Relaxed crystal structures

MnCoGe2 (P63/mmc), relaxed in r2SCAN:
{"group": "P6_3/mmc", "cell": {"a": 2.945, "c": 14.72}, "sites": [["Mn", "2b", 0, 0, 0.25], ["Co", "2a", 0, 0, 0], ["Ge", "4f", "1/3", "2/3", 0.1179]]}

MnCoGe2 (C2/m), relaxed in r2SCAN:
{"group": "C2/m", "cell": {"a": 11.809, "b": 3.967, "c": 5.044, "beta": 105.41}, "sites": [["Co", "2a", 0, 0, 0], ["Co", "2c", 0, 0, 0.5], ["Mn", "4i", 0.2029, 0, 0.3465], ["Ge", "4i", 0.1853, 0, 0.843], ["Ge", "4i", 0.4358, 0, 0.6963]]}

MnCoGe2 (P21/m), relaxed in r2SCAN:
{"group": "P2_1/m", "cell": {"a": 8.61, "b": 4.021, "c": 6.983, "beta": 90.94}, "sites": [["Mn", "2e", -0.0139, 0.25, 0.2453], ["Mn", "2e", 0.3068, 0.25, 0.2618], ["Co", "2e", 0.1573, 0.25, 0.5843], ["Co", "2e", 0.1612, 0.75, 0.0908], ["Ge", "2e", 0.1374, 0.75, 0.422], ["Ge", "2e", 0.1448, 0.25, 0.9175], ["Ge", "2e", 0.4313, 0.75, 0.0739], ["Ge", "2e", 0.4307, 0.25, 0.5993]]}

MnCoGe2 (P21/m), relaxed in r2SCAN:
{"group": "P2_1/m", "cell": {"a": 45.641, "b": 3.915, "c": 6.882, "beta": 87.38}, "sites": [["Mn", "2e", 0.0015, 0.25, 0.1988], ["Mn", "2e", 0.0626, 0.75, 0.6801], ["Mn", "2e", 0.0655, 0.25, 0.2802], ["Mn", "2e", 0.1268, 0.75, 0.7614], ["Mn", "2e", 0.1297, 0.25, 0.1586], ["Mn", "2e", 0.1911, 0.75, 0.6424], ["Mn", "2e", 0.1932, 0.25, 0.2424], ["Mn", "2e", 0.2555, 0.75, 0.7185], ["Mn", "2e", 0.2551, 0.25, 0.1337], ["Mn", "2e", 0.3154, 0.25, 0.147], ["Co", "2e", 0.0209, 0.25, 0.5508], ["Co", "2e", 0.0431, 0.75, 0.0439], ["Co", "2e", 0.085, 0.25, 0.9165], ["Co", "2e", 0.1071, 0.75, 0.4098], ["Co", "2e", 0.149, 0.25, 0.5109], ["Co", "2e", 0.171, 0.75, 0.0046], ["Co", "2e", 0.2132, 0.25, 0.877], ["Co", "2e", 0.2353, 0.75, 0.3725], ["Co", "2e", 0.2818, 0.25, 0.4737], ["Co", "2e", 0.2944, 0.75, 0.9756], ["Ge", "2e", 0.0297, 0.75, 0.3763], ["Ge", "2e", 0.0344, 0.25, 0.8749], ["Ge", "2e", 0.0938, 0.75, 0.0854], ["Ge", "2e", 0.0984, 0.25, 0.5843], ["Ge", "2e", 0.1578, 0.75, 0.3381], ["Ge", "2e", 0.1626, 0.25, 0.8344], ["Ge", "2e", 0.2218, 0.75, 0.0437], ["Ge", "2e", 0.228, 0.25, 0.5457], ["Ge", "2e", 0.2852, 0.75, 0.306], ["Ge", "2e", 0.2898, 0.25, 0.8044], ["Ge", "2e", 0.3459, 0.75, 0.9636], ["Ge", "2e", 0.3381, 0.25, 0.4854], ["Ge", "2e", 0.3627, 0.75, 0.3069], ["Ge", "2e", 0.3659, 0.25, 0.7876], ["Ge", "2e", 0.4172, 0.75, 0.2814], ["Ge", "2e", 0.4194, 0.25, 0.7731], ["Ge", "2e", 0.4377, 0.75, 0.6014], ["Ge", "2e", 0.4359, 0.25, 0.105], ["Ge", "2e", 0.4912, 0.75, 0.5876], ["Ge", "2e", 0.4903, 0.25, 0.0863]]}

Mn4Co4Ge7 (I4/mmm), relaxed in r2SCAN:
{"group": "I4/mmm", "cell": {"a": 12.723, "c": 5.059}, "sites": [["Mn", "8h", 0.1408, 0.1408, 0], ["Mn", "8j", 0.3115, 0.5, 0], ["Co", "16k", 0.1507, 0.6507, 0.25], ["Ge", "8h", 0.2992, 0.2992, 0], ["Ge", "8i", 0.2843, 0, 0], ["Ge", "8j", 0.0979, 0.5, 0], ["Ge", "4e", 0, 0, 0.2466]]}

MnCoGe2 (Pmn21), relaxed in r2SCAN:
{"group": "Pmn2_1", "cell": {"a": 3.884, "b": 46.544, "c": 6.862}, "sites": [["Mn", "2a", 0.5, 0.03, 0.6911], ["Mn", "2a", 0, 0.033, 0.297], ["Mn", "2a", 0.5, 0.0932, 0.7971], ["Mn", "2a", 0, 0.0963, 0.1907], ["Mn", "2a", 0.5, 0.1564, 0.6913], ["Mn", "2a", 0, 0.1592, 0.297], ["Mn", "2a", 0.5, 0.219, 0.7983], ["Mn", "2a", 0, 0.2222, 0.1939], ["Mn", "2a", 0.5, 0.2846, 0.7], ["Mn", "2a", 0, 0.2845, 0.2915], ["Co", "2a", 0.5, 0.0111, 0.0515], ["Co", "2a", 0, 0.052, 0.9369], ["Co", "2a", 0.5, 0.0742, 0.4369], ["Co", "2a", 0, 0.1151, 0.5511], ["Co", "2a", 0.5, 0.1373, 0.0515], ["Co", "2a", 0, 0.1782, 0.9366], ["Co", "2a", 0.5, 0.201, 0.4367], ["Co", "2a", 0, 0.242, 0.5512], ["Co", "2a", 0.5, 0.2632, 0.0531], ["Co", "2a", 0, 0.3017, 0.9426], ["Ge", "2a", 0, 0.0025, 0.8783], ["Ge", "2a", 0.5, 0.0607, 0.1101], ["Ge", "2a", 0, 0.0656, 0.61], ["Ge", "2a", 0.5, 0.1238, 0.3785], ["Ge", "2a", 0, 0.1288, 0.8777], ["Ge", "2a", 0.5, 0.1869, 0.1107], ["Ge", "2a", 0, 0.1922, 0.6092], ["Ge", "2a", 0.5, 0.2508, 0.3826], ["Ge", "2a", 0, 0.2539, 0.8777], ["Ge", "2a", 0.5, 0.3144, 0.0876], ["Ge", "2a", 0, 0.3324, 0.6832], ["Ge", "2a", 0.5, 0.3324, 0.4397], ["Ge", "2a", 0.5, 0.3834, 0.324], ["Ge", "2a", 0, 0.3841, 0.7958], ["Ge", "2a", 0.5, 0.4053, 0.6431], ["Ge", "2a", 0, 0.399, 0.1399], ["Ge", "2a", 0.5, 0.4568, 0.6423], ["Ge", "2a", 0, 0.4531, 0.1418], ["Ge", "2a", 0.5, 0.473, 0.9756], ["Ge", "2a", 0, 0.474, 0.4703]]}

MnCoGe2 (Cmcm), relaxed in r2SCAN:
{"group": "Cmcm", "cell": {"a": 3.567, "b": 9.151, "c": 7.019}, "sites": [["Mn", "4c", 0, 0.0641, 0.25], ["Co", "4c", 0, 0.7802, 0.25], ["Ge", "8f", 0, 0.3594, 0.0435]]}

MnCoGe2 (P21/m), relaxed in r2SCAN:
{"group": "P2_1/m", "cell": {"a": 42.007, "b": 3.908, "c": 6.859, "beta": 90.12}, "sites": [["Mn", "2e", 0.0014, 0.25, 0.1984], ["Mn", "2e", 0.0684, 0.75, 0.6992], ["Mn", "2e", 0.0711, 0.25, 0.3025], ["Mn", "2e", 0.1382, 0.75, 0.8041], ["Mn", "2e", 0.1407, 0.25, 0.2008], ["Mn", "2e", 0.2075, 0.75, 0.7016], ["Mn", "2e", 0.21, 0.25, 0.2974], ["Mn", "2e", 0.2774, 0.75, 0.8011], ["Mn", "2e", 0.2793, 0.25, 0.2281], ["Co", "2e", 0.0228, 0.25, 0.5573], ["Co", "2e", 0.047, 0.75, 0.0575], ["Co", "2e", 0.0927, 0.25, 0.9441], ["Co", "2e", 0.1169, 0.75, 0.4446], ["Co", "2e", 0.1628, 0.25, 0.5591], ["Co", "2e", 0.1872, 0.75, 0.0596], ["Co", "2e", 0.2327, 0.25, 0.9462], ["Co", "2e", 0.2579, 0.75, 0.4442], ["Co", "2e", 0.3005, 0.25, 0.5867], ["Ge", "2e", 0.0321, 0.75, 0.3854], ["Ge", "2e", 0.0377, 0.25, 0.8854], ["Ge", "2e", 0.1018, 0.75, 0.1168], ["Ge", "2e", 0.1076, 0.25, 0.6161], ["Ge", "2e", 0.1717, 0.75, 0.3863], ["Ge", "2e", 0.1774, 0.25, 0.8891], ["Ge", "2e", 0.2422, 0.75, 0.1172], ["Ge", "2e", 0.2451, 0.25, 0.6137], ["Ge", "2e", 0.3135, 0.75, 0.4238], ["Ge", "2e", 0.313, 0.25, 0.9203], ["Ge", "2e", 0.3723, 0.75, 0.4088], ["Ge", "2e", 0.3713, 0.25, 0.9111], ["Ge", "2e", 0.3922, 0.75, 0.0759], ["Ge", "2e", 0.3919, 0.25, 0.5806], ["Ge", "2e", 0.4507, 0.75, 0.0819], ["Ge", "2e", 0.4505, 0.25, 0.5803], ["Ge", "2e", 0.4706, 0.75, 0.7496], ["Ge", "2e", 0.471, 0.25, 0.2495]]}

MnCoGe2 (P21/m), relaxed in r2SCAN:
{"group": "P2_1/m", "cell": {"a": 5.371, "b": 3.607, "c": 6.006, "beta": 90.1}, "sites": [["Mn", "2e", 0.0094, 0.25, 0.2068], ["Co", "2e", 0.5045, 0.25, 0.2959], ["Ge", "2e", 0.2272, 0.25, 0.5901], ["Ge", "2e", 0.669, 0.25, 0.9125]]}

MnCoGe2 (Pmn21), relaxed in r2SCAN:
{"group": "Pmn2_1", "cell": {"a": 3.458, "b": 5.356, "c": 6.079}, "sites": [["Mn", "2a", 0, 0.7636, 0.2], ["Co", "2a", 0, 0.2537, 0.3078], ["Ge", "2a", 0, 0.924, 0.5853], ["Ge", "2a", 0, 0.4448, 0.9259]]}

MnCoGe2 (P6/mmm), relaxed in r2SCAN:
{"group": "P6/mmm", "cell": {"a": 5.002, "c": 7.915}, "sites": [["Mn", "3f", 0.5, 0, 0], ["Co", "3g", 0.5, 0, 0.5], ["Ge", "1a", 0, 0, 0], ["Ge", "1b", 0, 0, 0.5], ["Ge", "4h", "1/3", "2/3", 0.2595]]}

MnCoGe2 (Pmmm), relaxed in r2SCAN:
{"group": "Pmmm", "cell": {"a": 4.006, "b": 8.634, "c": 10.053}, "sites": [["Mn", "1a", 0, 0, 0], ["Mn", "1c", 0, 0, 0.5], ["Mn", "4u", 0, 0.2565, 0.1277], ["Co", "2r", 0, 0.5, 0.2577], ["Co", "4u", 0, 0.2389, 0.3725], ["Ge", "1e", 0, 0.5, 0], ["Ge", "1g", 0, 0.5, 0.5], ["Ge", "2o", 0.5, 0.1666, 0], ["Ge", "2p", 0.5, 0.1779, 0.5], ["Ge", "2q", 0, 0, 0.2483], ["Ge", "4v", 0.5, 0.3379, 0.2625]]}
